Relaxed surfaces of Nb3Fe7Zr2 (P-3m1)

Miller indices refer to the conventional cell with roughly a = 4.9 Å, c = 8.0 Å. A slab's termination, or an adsorbate's site, needn't be the most stable one. Unless it was free, the lattice is the bulk crystal's, which may come from another functional.

A (0001) slab (14 Fe, 6 Nb and 4 Zr atoms, net moment 1.4 μB), relaxed in PBEsol with the first 8 atoms held:
24
Lattice="4.9069 0 0 -2.4535 4.2495 0 0 0 29.4398" pbc="T T F"
Fe 0 0 11.949
Zr 2.453 1.417 12.501
Fe 0 1.453 13.91
Fe -1.195 3.523 13.91
Fe 1.195 3.523 13.91
Nb 2.453 1.417 15.529
Nb 0 0 15.963
Nb 0 2.833 16.398
Nb 0 0 7.728
Nb 2.453 1.417 7.731
Nb 0 2.833 8.517
Fe 1.228 0.709 9.968
Fe 3.679 0.709 9.968
Fe 2.453 2.832 9.968
Zr 0 2.833 11.424
Fe 1.261 0.728 18.015
Fe 3.646 0.728 18.015
Fe 2.453 2.794 18.015
Zr 0 2.833 19.407
Fe 0 0 19.979
Zr 2.453 1.417 20.611
Fe 0 1.432 21.854
Fe -1.213 3.534 21.854
Fe 1.213 3.534 21.854

A (10-10) slab (42 Fe, 18 Nb and 12 Zr atoms), relaxed in PBEsol:
72
Lattice="4.9069 0 0 0 16.0587 0 0 0 26.405" pbc="T T F"
Zr 0 4.425 7.558
Fe 2.453 5.888 7.612
Zr 0 12.454 7.558
Fe 2.453 13.917 7.612
Nb 0 7.406 7.753
Nb 0 15.435 7.753
Fe 1.146 2.102 8.355
Fe 3.761 2.102 8.355
Fe 1.146 10.131 8.355
Fe 3.761 10.131 8.355
Nb 2.453 0.038 8.767
Nb 2.453 8.067 8.767
Fe 2.453 3.991 8.969
Fe 2.453 12.021 8.969
Fe 1.198 5.971 9.687
Fe 3.709 5.971 9.687
Fe 1.198 14 9.687
Fe 3.709 14 9.687
Nb 0 0.435 10.349
Nb 0 8.464 10.349
Fe 2.453 2 10.449
Zr 0 3.479 10.434
Fe 2.453 10.029 10.449
Zr 0 11.509 10.434
Fe 0 5.985 11.739
Nb 2.453 7.581 11.731
Fe 0 14.014 11.739
Nb 2.453 15.611 11.731
Zr 2.453 4.566 11.791
Zr 2.453 12.595 11.791
Fe 1.263 2.035 12.499
Fe 3.644 2.035 12.499
Fe 1.263 10.064 12.499
Fe 3.644 10.064 12.499
Nb 0 0 13.203
Fe 0 4.015 13.203
Nb 0 8.029 13.203
Fe 0 12.044 13.203
Fe 1.263 5.994 13.906
Fe 3.644 5.994 13.906
Fe 1.263 14.024 13.906
Fe 3.644 14.024 13.906
Zr 2.453 3.463 14.614
Zr 2.453 11.493 14.614
Nb 2.453 0.448 14.674
Fe 0 2.044 14.666
Nb 2.453 8.477 14.674
Fe 0 10.074 14.666
Zr 0 4.55 15.971
Fe 2.453 6.029 15.956
Zr 0 12.579 15.971
Fe 2.453 14.059 15.956
Nb 0 7.595 16.056
Nb 0 15.624 16.056
Fe 1.198 2.058 16.718
Fe 3.709 2.058 16.718
Fe 1.198 10.088 16.718
Fe 3.709 10.088 16.718
Fe 2.453 4.038 17.436
Fe 2.453 12.068 17.436
Nb 2.453 7.991 17.638
Nb 2.453 16.021 17.638
Fe 1.146 5.928 18.05
Fe 3.761 5.928 18.05
Fe 1.146 13.957 18.05
Fe 3.761 13.957 18.05
Nb 0 0.624 18.652
Nb 0 8.653 18.652
Fe 2.453 2.142 18.793
Zr 0 3.605 18.847
Fe 2.453 10.171 18.793
Zr 0 11.634 18.847

A (10-11) slab (42 Fe, 18 Nb and 12 Zr atoms), relaxed in PBEsol with the first 24 atoms held:
72
Lattice="4.9069 0 0 0 18.1691 0 0 0 25.7017" pbc="T T F"
Zr 2.453 0.724 11.256
Zr 0 9.808 11.256
Nb 0 4.83 11.827
Nb 2.453 13.915 11.827
Fe 0 1.986 11.883
Fe 2.453 11.071 11.883
Fe 2.453 8.657 12.25
Fe 0 17.742 12.25
Fe 2.453 6.244 12.616
Fe 0 15.328 12.616
Nb 2.453 3.4 12.672
Nb 0 12.485 12.672
Zr 0 7.506 13.243
Zr 2.453 16.591 13.243
Fe 1.258 0.967 13.809
Fe 3.649 0.967 13.809
Fe 1.195 10.051 13.809
Fe 3.712 10.051 13.809
Nb 0 3.121 14.127
Nb 2.453 12.206 14.127
Fe 1.258 5.275 14.446
Fe 3.649 5.275 14.446
Fe 1.195 14.36 14.446
Fe 3.712 14.36 14.446
Zr 0 2.916 7.675
Zr 2.453 12.001 7.675
Fe 2.453 4.075 8.183
Fe 0 13.16 8.183
Nb 2.453 6.797 8.265
Nb 0 15.881 8.265
Fe 2.453 1.588 8.533
Fe 0 10.673 8.533
Fe 0 8.18 8.834
Fe 2.453 17.264 8.834
Nb 0 5.524 8.995
Nb 2.453 14.608 8.995
Zr 0 0.4 9.449
Zr 2.453 9.484 9.449
Fe 1.183 2.943 10.058
Fe 3.724 2.943 10.058
Fe 1.271 12.027 10.058
Fe 3.636 12.027 10.058
Nb 2.453 5.093 10.412
Nb 0 14.178 10.412
Fe 1.206 7.296 10.704
Fe 3.701 7.296 10.704
Fe 1.248 16.38 10.704
Fe 3.659 16.38 10.704
Zr 2.453 7.752 14.974
Zr 0 16.837 14.974
Fe 2.453 0.083 15.641
Fe 0 9.167 15.641
Nb 2.453 2.856 15.658
Nb 0 11.941 15.658
Fe 0 6.672 16.008
Fe 2.453 15.756 16.008
Fe 0 4.321 16.327
Fe 2.453 13.406 16.327
Nb 0 1.25 16.448
Nb 2.453 10.335 16.448
Zr 2.453 5.521 17.102
Zr 0 14.605 17.102
Fe 1.278 8.128 17.351
Fe 3.629 8.128 17.351
Fe 1.176 17.213 17.351
Fe 3.731 17.213 17.351
Fe 1.192 3.003 17.753
Fe 3.715 3.003 17.753
Fe 1.262 12.087 17.753
Fe 3.645 12.087 17.753
Nb 2.453 1.029 18.161
Nb 0 10.114 18.161

A (01-11) slab (42 Fe, 18 Nb and 12 Zr atoms, net moment 3.9 μB), relaxed in PBEsol:
72
Lattice="4.9069 0 0 0 18.1691 0 0 0 26.2678" pbc="T T F"
Nb 0 6.58 7.573
Zr 2.453 3.372 8.065
Zr 0 12.143 8.071
Fe 2.453 0.154 8.16
Fe 0 9.039 8.203
Nb 2.453 8.114 8.588
Nb 0 17.246 8.647
Fe 1.28 5.648 9.174
Fe 3.627 5.648 9.174
Fe 1.231 14.725 9.152
Fe 3.676 14.725 9.152
Fe 0 3.654 9.38
Fe 2.453 12.672 9.403
Fe 1.224 1.511 9.564
Fe 3.683 1.511 9.564
Fe 1.231 10.551 9.587
Fe 3.676 10.551 9.587
Nb 2.453 17.008 10.148
Nb 0 7.883 10.21
Zr 0 12.787 10.927
Fe 0 15.653 10.939
Zr 2.453 3.684 10.959
Fe 2.453 6.614 10.983
Nb 0 0.031 11.221
Nb 2.453 9.128 11.221
Fe 0 2.508 11.556
Fe 2.453 11.594 11.617
Zr 0 5.318 11.669
Zr 2.453 14.423 11.653
Nb 2.453 1.013 12.308
Nb 0 10.11 12.332
Fe 1.254 16.696 12.821
Fe 3.653 16.696 12.821
Fe 1.199 7.64 12.851
Fe 3.708 7.64 12.851
Fe 2.453 5.536 13.134
Fe 0 14.621 13.134
Fe 1.199 3.433 13.417
Fe 3.708 3.433 13.417
Fe 1.254 12.545 13.447
Fe 3.653 12.545 13.447
Nb 0 0.962 13.935
Nb 2.453 10.059 13.96
Zr 0 5.755 14.598
Zr 2.453 14.818 14.615
Fe 0 8.565 14.711
Fe 2.453 17.647 14.651
Nb 2.453 1.944 15.047
Nb 0 11.042 15.047
Fe 2.453 4.458 15.285
Zr 2.453 7.389 15.308
Fe 0 13.588 15.329
Zr 0 16.454 15.341
Nb 0 3.189 16.058
Nb 2.453 12.233 16.12
Fe 1.231 0.521 16.681
Fe 3.676 0.521 16.681
Fe 1.224 9.561 16.704
Fe 3.683 9.561 16.704
Fe 0 7.418 16.888
Fe 2.453 16.569 16.865
Fe 1.28 5.424 17.094
Fe 3.627 5.424 17.094
Fe 1.231 14.517 17.116
Fe 3.676 14.517 17.116
Nb 0 11.995 17.621
Nb 2.453 2.959 17.68
Fe 0 2.033 18.065
Fe 2.453 10.919 18.108
Zr 2.453 7.701 18.203
Zr 0 17.099 18.197
Nb 0 4.493 18.695

A (01-12) slab (56 Fe, 24 Nb and 16 Zr atoms), relaxed in PBEsol:
96
Lattice="4.9069 0 0 0 23.3841 0 0 0 26.5035" pbc="T T F"
Zr 0 11.163 7.823
Zr 0 22.855 7.823
Fe 1.221 2.155 8.167
Fe 3.686 2.155 8.167
Fe 1.221 13.847 8.167
Fe 3.686 13.847 8.167
Nb 0 6.14 8.529
Nb 0 17.832 8.529
Nb 2.453 4.708 8.589
Nb 2.453 16.4 8.589
Fe 0 8.43 8.855
Fe 0 20.122 8.855
Fe 2.453 0.372 8.978
Fe 2.453 12.064 8.978
Fe 0 3.747 9.368
Nb 2.453 7.534 9.421
Fe 0 15.439 9.368
Nb 2.453 19.226 9.421
Fe 1.232 10.167 9.785
Fe 3.675 10.167 9.785
Fe 1.232 21.86 9.785
Fe 3.675 21.86 9.785
Zr 0 0.988 10.361
Zr 0 12.68 10.361
Zr 2.453 2.722 10.588
Zr 2.453 14.414 10.588
Fe 1.226 5.332 10.777
Fe 3.681 5.332 10.777
Fe 1.226 17.024 10.777
Fe 3.681 17.024 10.777
Nb 0 7.764 11.117
Nb 0 19.456 11.117
Fe 2.453 0.037 11.405
Fe 2.453 11.729 11.405
Nb 2.453 9.24 11.725
Nb 2.453 20.932 11.725
Fe 0 3.471 11.844
Fe 0 15.163 11.844
Fe 2.453 6.781 12.223
Fe 2.453 18.473 12.223
Nb 0 10.563 12.461
Nb 0 22.255 12.461
Fe 1.249 1.566 12.801
Fe 3.658 1.566 12.801
Fe 1.249 13.258 12.801
Fe 3.658 13.258 12.801
Zr 2.453 4.126 13.192
Zr 2.453 15.818 13.192
Zr 0 5.805 13.312
Zr 0 17.497 13.312
Fe 1.204 8.365 13.702
Fe 3.703 8.365 13.702
Fe 1.204 20.057 13.702
Fe 3.703 20.057 13.702
Nb 2.453 11.06 14.043
Nb 2.453 22.752 14.043
Fe 0 3.15 14.28
Fe 0 14.842 14.28
Fe 2.453 6.461 14.66
Fe 2.453 18.153 14.66
Nb 0 0.691 14.779
Nb 0 12.383 14.779
Fe 0 9.894 15.099
Fe 0 21.586 15.099
Nb 2.453 2.167 15.387
Nb 2.453 13.86 15.387
Fe 1.228 4.599 15.727
Fe 3.679 4.599 15.727
Fe 1.228 16.291 15.727
Fe 3.679 16.291 15.727
Zr 0 7.209 15.915
Zr 0 18.901 15.915
Zr 2.453 8.943 16.142
Zr 2.453 20.635 16.142
Fe 1.221 11.456 16.718
Fe 3.685 11.456 16.718
Fe 1.221 23.148 16.718
Fe 3.685 23.148 16.718
Nb 0 2.397 17.082
Fe 2.453 6.184 17.135
Nb 0 14.089 17.082
Fe 2.453 17.876 17.135
Fe 0 9.559 17.526
Fe 0 21.251 17.526
Fe 2.453 1.501 17.649
Fe 2.453 13.193 17.649
Nb 0 5.223 17.914
Nb 0 16.915 17.914
Nb 2.453 3.791 17.975
Nb 2.453 15.483 17.975
Fe 1.232 7.776 18.337
Fe 3.675 7.776 18.337
Fe 1.232 19.468 18.337
Fe 3.675 19.468 18.337
Zr 2.453 10.46 18.68
Zr 2.453 22.152 18.68

A (10-12) slab (56 Fe, 24 Nb and 16 Zr atoms), relaxed in PBEsol:
96
Lattice="4.9069 0 0 0 23.3841 0 0 0 26.3316" pbc="T T F"
Nb 0 9.442 7.763
Nb 0 21.134 7.763
Zr 2.453 4.216 8.219
Zr 2.453 15.908 8.219
Fe 1.194 6.781 8.26
Fe 3.712 6.781 8.26
Fe 1.194 18.473 8.26
Fe 3.712 18.473 8.26
Nb 2.453 8.909 8.503
Nb 2.453 20.601 8.503
Fe 0 0.313 8.559
Fe 0 12.005 8.559
Fe 0 2.705 8.826
Fe 0 14.397 8.826
Fe 0 5.077 9.223
Fe 0 16.769 9.223
Zr 2.453 1.257 9.314
Zr 2.453 12.949 9.314
Fe 1.204 10.552 9.904
Fe 3.703 10.552 9.904
Fe 1.204 22.244 9.904
Fe 3.703 22.244 9.904
Nb 0 8.005 10.14
Nb 0 19.697 10.14
Nb 2.453 6.302 10.361
Nb 2.453 17.994 10.361
Fe 1.277 3.561 10.685
Fe 3.63 3.561 10.685
Fe 1.277 15.253 10.685
Fe 3.63 15.253 10.685
Zr 0 1.105 11.176
Fe 2.453 8.926 11.208
Zr 0 12.797 11.176
Fe 2.453 20.619 11.208
Nb 0 5.504 11.701
Nb 0 17.196 11.701
Fe 2.453 11.372 11.754
Fe 2.453 23.064 11.754
Fe 2.453 2.062 12.126
Fe 2.453 13.755 12.126
Zr 0 9.988 12.332
Zr 0 21.68 12.332
Fe 1.251 7.453 12.673
Fe 3.656 7.453 12.673
Fe 1.251 19.145 12.673
Fe 3.656 19.145 12.673
Nb 2.453 4.757 12.966
Nb 2.453 16.449 12.966
Nb 0 3.182 13.365
Nb 0 14.874 13.365
Fe 1.202 0.486 13.659
Fe 3.705 0.486 13.659
Fe 1.202 12.179 13.659
Fe 3.705 12.179 13.659
Zr 2.453 9.643 13.999
Zr 2.453 21.335 13.999
Fe 0 5.877 14.206
Fe 0 17.569 14.206
Nb 2.453 2.435 14.63
Fe 0 8.259 14.578
Nb 2.453 14.127 14.63
Fe 0 19.951 14.578
Fe 0 10.705 15.124
Fe 0 22.397 15.124
Zr 2.453 6.834 15.155
Zr 2.453 18.526 15.155
Fe 1.177 4.378 15.647
Fe 3.73 4.378 15.647
Fe 1.177 16.071 15.647
Fe 3.73 16.071 15.647
Nb 0 1.637 15.97
Nb 0 13.329 15.97
Nb 2.453 11.627 16.191
Nb 2.453 23.319 16.191
Fe 1.249 9.079 16.428
Fe 3.658 9.079 16.428
Fe 1.249 20.771 16.428
Fe 3.658 20.771 16.428
Zr 0 6.682 17.018
Zr 0 18.374 17.018
Fe 2.453 2.862 17.109
Fe 2.453 14.554 17.109
Fe 2.453 5.234 17.505
Fe 2.453 16.927 17.505
Fe 2.453 7.626 17.772
Nb 0 10.723 17.828
Fe 2.453 19.318 17.772
Nb 0 22.415 17.828
Fe 1.259 1.158 18.072
Fe 3.648 1.158 18.072
Zr 0 3.723 18.112
Fe 1.259 12.85 18.072
Fe 3.648 12.85 18.072
Zr 0 15.415 18.112
Nb 2.453 10.189 18.568
Nb 2.453 21.881 18.568

A (20-21) slab (42 Fe, 18 Nb and 12 Zr atoms, net moment 1.1 μB), relaxed in PBEsol with the first 26 atoms held:
72
Lattice="4.9069 0 0 2.4535 16.6115 0 0 0 26.871" pbc="T T F"
Fe 2.453 2.794 11.155
Nb 2.453 15.582 11.608
Fe 3.712 8.846 12.005
Fe 6.102 8.846 12.005
Zr 4.907 11.453 11.981
Fe 2.453 0.526 12.058
Nb 2.453 6.675 12.182
Fe 2.453 12.824 12.306
Zr 4.907 1.898 12.383
Fe 1.195 4.504 12.359
Fe 3.712 4.504 12.359
Nb 4.907 14.38 12.755
Fe 2.453 10.556 13.209
Nb 4.907 6.732 13.662
Zr 2.453 2.603 14.035
Fe 2.453 8.288 14.112
Fe 3.712 16.608 14.059
Fe 6.102 16.608 14.059
Nb 2.453 14.437 14.236
Fe 4.907 3.975 14.36
Zr 4.907 9.66 14.437
Fe 3.712 12.267 14.413
Fe 6.102 12.267 14.413
Nb 2.453 5.531 14.809
Fe 4.907 1.707 15.263
Nb 4.907 14.495 15.716
Nb 2.453 0.129 7.726
Nb 4.907 7.867 7.766
Zr 2.453 12.553 7.892
Fe 4.907 1.377 8.007
Fe 3.596 9.9 8.128
Fe 6.218 9.9 8.128
Fe 4.907 13.98 8.218
Zr 2.453 3.024 8.295
Fe 1.225 5.804 8.513
Fe 3.682 5.804 8.513
Nb 2.453 15.521 8.679
Fe 4.907 11.658 9.075
Nb 2.453 7.903 9.454
Zr 4.907 3.665 9.943
Fe 1.207 1.116 9.969
Fe 3.7 1.116 9.969
Fe 4.907 9.277 10.017
Nb 4.907 15.524 10.161
Fe 2.453 5.024 10.269
Fe 3.639 13.342 10.291
Fe 6.175 13.342 10.291
Zr 2.453 10.772 10.364
Nb 4.907 6.654 10.618
Fe 1.271 7.778 16.127
Fe 3.636 7.778 16.127
Zr 2.453 10.36 16.059
Fe 2.453 16.077 16.101
Nb 4.907 5.599 16.258
Zr 2.453 0.856 16.449
Fe 4.907 11.855 16.421
Fe 1.244 3.395 16.462
Fe 3.663 3.395 16.462
Nb 2.453 13.263 16.979
Fe 4.907 9.451 17.338
Nb 2.453 5.575 17.731
Fe 3.669 15.423 17.971
Fe 6.145 15.423 17.971
Zr 4.907 1.419 18.191
Fe 4.907 7.129 18.2
Fe 3.624 11.24 18.289
Fe 6.19 11.24 18.289
Fe 2.453 2.969 18.467
Zr 2.453 8.564 18.518
Nb 4.907 13.449 18.601
Nb 4.907 4.336 18.695
Fe 2.453 0.527 19.044
